Relaxed structures from a DFT study of the aqueous cleavage of the Ta-O bond of TaO(OH)2-OTaO(OH)2 (a cluster model of Ta2O5) by H2PO4⁻; 3 further explicit waters

They can include metastable forms and fragments. Learned potentials proposed many of the starting structures.

The reactants' complex (12 H, 14 O, 1 P and 2 Ta atoms, charge -1, singlet), relaxed in B3LYP-D4 in a continuum of water:
29
pbc="F F F"
O -0.702 -0.827 -1.512
Ta 0.907 -1.561 -1.25
O 2.076 -0.241 -2.008
O 1.334 -2.926 -2.595
O 1.423 -1.338 0.596
Ta 0.578 -0.837 2.293
O -0.449 -2.54 2.167
O -0.893 0.229 2.942
O 1.682 -1.097 3.652
O -2.062 1.327 -1.26
P -1.749 2.19 0.033
O -2.501 3.57 -0.3
O -0.254 2.433 0.131
O -2.412 1.64 1.26
O 1.342 2.34 -2.048
O 1.339 1.16 1.696
O -0.006 -3.417 -0.27
H 1.824 0.723 -2.068
H 1.257 -3.878 -2.438
H -1.489 0.745 2.331
H 0.805 2.548 -2.828
H -2.132 4.049 -1.061
H -1.514 0.47 -1.348
H 0.719 2.41 -1.279
H 0.696 1.681 1.097
H -0.962 -2.896 2.907
H 2.183 1.129 1.215
H -0.298 -3.23 0.67
H -0.742 -3.854 -0.726

The products' complex (12 H, 14 O, 1 P and 2 Ta atoms, charge -1, singlet), relaxed in B3LYP-D4 in a continuum of water:
29
pbc="F F F"
O 0.624 0.476 -3.873
Ta 0.173 0.539 -2.172
O 0.649 2.345 -1.592
O -1.772 0.928 -1.952
O 1.557 -0.317 -1.096
Ta -0.605 1.117 1.969
O -0.758 2.676 0.817
O 1.22 1.456 2.516
O -1.537 1.54 3.405
O -0.284 -0.887 2.082
P -0.225 -2.189 1.217
O -0.397 -3.396 2.264
O -1.417 -2.173 0.262
O 1.118 -2.381 0.577
O 3.118 1.177 0.577
O -2.144 0.336 0.611
O -0.699 -1.524 -2.167
H 0.784 3.082 -2.206
H -2.419 0.417 -2.462
H 1.953 1.354 1.853
H -1.012 -1.822 -1.249
H 1.418 -1.111 -0.511
H -2.116 0.693 -0.323
H 3.856 0.605 0.835
H 2.599 0.647 -0.079
H -0.28 2.679 -0.043
H -2.066 -0.655 0.487
H -1.252 -3.399 2.727
H -0.085 -2.21 -2.474

An intermediate (12 H, 14 O, 1 P and 2 Ta atoms, charge -1, singlet), relaxed in B3LYP-D4 in a continuum of water:
29
pbc="F F F"
O 0.57 2.332 -1.515
Ta 1.705 1.076 -0.498
O 3.443 0.515 -1.186
O 2.207 2.156 0.831
O 0.746 -0.255 0.439
Ta -0.835 -1.092 1.29
O 0.423 -2.363 2.116
O -2.317 -2.202 1.867
O -1.003 0.199 2.663
O -1.989 -0.144 -0.069
P -2.334 0.034 -1.594
O -1.394 -0.884 -2.381
O -3.796 -0.139 -1.85
O -1.973 1.556 -1.935
O 0.607 2.262 3.025
O 1.134 -0.137 -2.437
O -0.683 -2.529 -0.482
H 4.243 0.815 -0.728
H 1.235 2.245 2.255
H -2.713 -3.022 1.544
H -0.399 0.984 2.833
H 0.17 -0.425 -2.465
H -1.018 1.807 -1.794
H 1.369 -2.283 1.924
H 1.164 2.156 3.811
H 1.657 -0.941 -2.576
H 0.486 3.228 -1.154
H -0.901 -2.029 -1.329
H 0.196 -2.92 -0.602

An intermediate (12 H, 14 O, 1 P and 2 Ta atoms, charge -1, singlet), relaxed in B3LYP-D4 in a continuum of water:
29
pbc="F F F"
O 0.029 0.294 -4.346
Ta -0.283 0.12 -2.623
O -1.443 1.675 -2.196
O -1.683 -1.187 -2.366
O 1.061 0.959 -1.374
Ta 0.792 1.296 0.977
O 0.509 3.153 0.392
O 2.75 1.274 0.984
O 0.53 1.515 2.725
O 0.626 -0.711 0.911
P -0.308 -1.962 0.791
O -0.322 -2.613 2.244
O -1.702 -1.478 0.411
O 0.293 -2.967 -0.163
O -0.54 -0.664 4.03
O -1.356 1.115 0.46
O 0.999 -1.664 -2.299
H -2.256 1.816 -2.704
H -1.853 -1.397 -1.413
H 3.234 1.161 0.152
H 1.95 -1.483 -2.224
H 1.681 1.6 -1.756
H -1.571 1.479 -0.437
H -0.137 0.133 3.602
H -0.024 -0.808 4.838
H 0.341 3.352 -0.541
H -1.641 0.146 0.44
H -0.423 -1.921 2.97
H 0.748 -2.232 -1.486

An intermediate (12 H, 14 O, 1 P and 2 Ta atoms, charge -1, singlet), relaxed in B3LYP-D4 in a continuum of water:
29
pbc="F F F"
O 1.173 1.522 2.507
Ta -0.558 1.467 2.048
O -1.368 0.947 3.743
O -1.535 3.18 1.993
O -0.912 -0.127 1.062
Ta -0.533 -1.369 -0.442
O -1.68 -2.71 0.373
O -1.654 -0.374 -1.633
O 0.044 -2.597 -1.808
O 3.374 -1.339 -0.865
P 2.231 -0.76 -0.095
O 2.832 0.208 0.996
O 1.287 -1.814 0.576
O 1.152 -0.009 -0.946
O 2.555 -3.494 -2.319
O 0.047 2.233 0.019
O -2.191 2.333 -1.513
H -2.324 0.807 3.822
H -1.287 3.894 1.387
H -1.892 0.581 -1.594
H 0.907 -3.029 -2.032
H 2.171 0.704 1.588
H 0.563 1.512 -0.431
H 2.791 -4.299 -1.833
H -2.211 2.789 -2.369
H -0.74 2.386 -0.564
H 2.946 -2.75 -1.793
H -2.19 -2.506 1.172
H -2.997 2.613 -1.05
